Relaxed structures: Ba3SSe2

One point defect at a time was put into Ba3SSe2: Ba vacancy (site 2 of 4); Se interstitial. The perfect cell has 36 atoms. Its lattice was held, and the atoms relaxed.

A neutral Ba vacancy (site 2 of 4) in Ba3SSe2 (P-6m2), 36-atom cell, spin-polarized, relaxed in PBE (GPAW):
{"group": "P31m", "cell": {"a": 7.94, "c": 23.64}, "sites": [["Ba", "1a", 0, 0, 0.0817], ["Ba", "1a", 0, 0, 0.5769], ["Ba", "1a", 0, 0, 0.9092], ["Ba", "2b", "1/3", "2/3", 0.0817], ["Ba", "2b", "1/3", "2/3", 0.4165], ["Ba", "2b", "1/3", "2/3", 0.5966], ["Ba", "2b", "1/3", "2/3", 0.909], ["Ba", "3c", 0, 0.6689, 0.7499], ["Ba", "3c", 0, 0.6722, 0.2513], ["S", "3c", 0, 0.326, 0.6699], ["S", "3c", 0, 0.3332, 0.8313], ["Se", "3c", 0, 0.3345, 0.1641], ["Se", "3c", 0, 0.3462, 0.3315], ["Se", "3c", 0, 0.633, 0.5087], ["Se", "3c", 0, 0.6666, 0.9953]]}

A neutral Se interstitial in Ba3SSe2 (P-6m2), 36-atom cell, relaxed in PBE (GPAW):
37
Lattice="6.8763 -3.97 0 -6.8763 -3.97 0 0 0 -23.6402" pbc="T T T"
Se -6.78 -3.987 -23.583
Se -2.195 -3.986 -23.584
Se 2.388 -3.986 -23.583
Ba -4.486 -5.308 -21.572
Ba 0.094 -5.31 -21.571
Ba -2.198 -1.341 -21.571
S -2.196 -6.639 -19.756
S -4.494 -2.66 -19.756
S 0.101 -2.66 -19.736
Ba -6.782 -3.992 -17.867
Ba 2.382 -3.985 -17.867
Ba -2.201 -3.989 -17.843
S -2.221 -6.605 -15.997
S -4.477 -2.698 -15.997
S 0.061 -2.683 -15.916
Ba 0.224 -5.38 -14.165
Ba 4.683 -5.163 -14.165
Ba 2.328 -1.374 -14.085
Se -2.08 -5.34 -11.984
Se 2.232 -4.085 -11.99
Se -3.31 -3.209 -11.984
Se -0.067 -0.102 -11.99
Ba 2.329 -1.373 -9.89
Ba 0.227 -5.384 -9.811
Ba 4.681 -5.159 -9.811
Se -2.215 -6.59 -7.858
Se -4.461 -2.7 -7.859
Se 0.063 -2.682 -7.932
Ba -6.781 -3.991 -5.892
Ba -2.193 -3.985 -5.89
Ba 2.383 -3.984 -5.892
Se -2.196 -6.638 -3.897
Se -4.493 -2.66 -3.897
Se 0.102 -2.659 -3.908
Ba -4.486 -5.308 -1.952
Ba 0.096 -5.31 -1.952
Ba -2.197 -1.339 -1.952
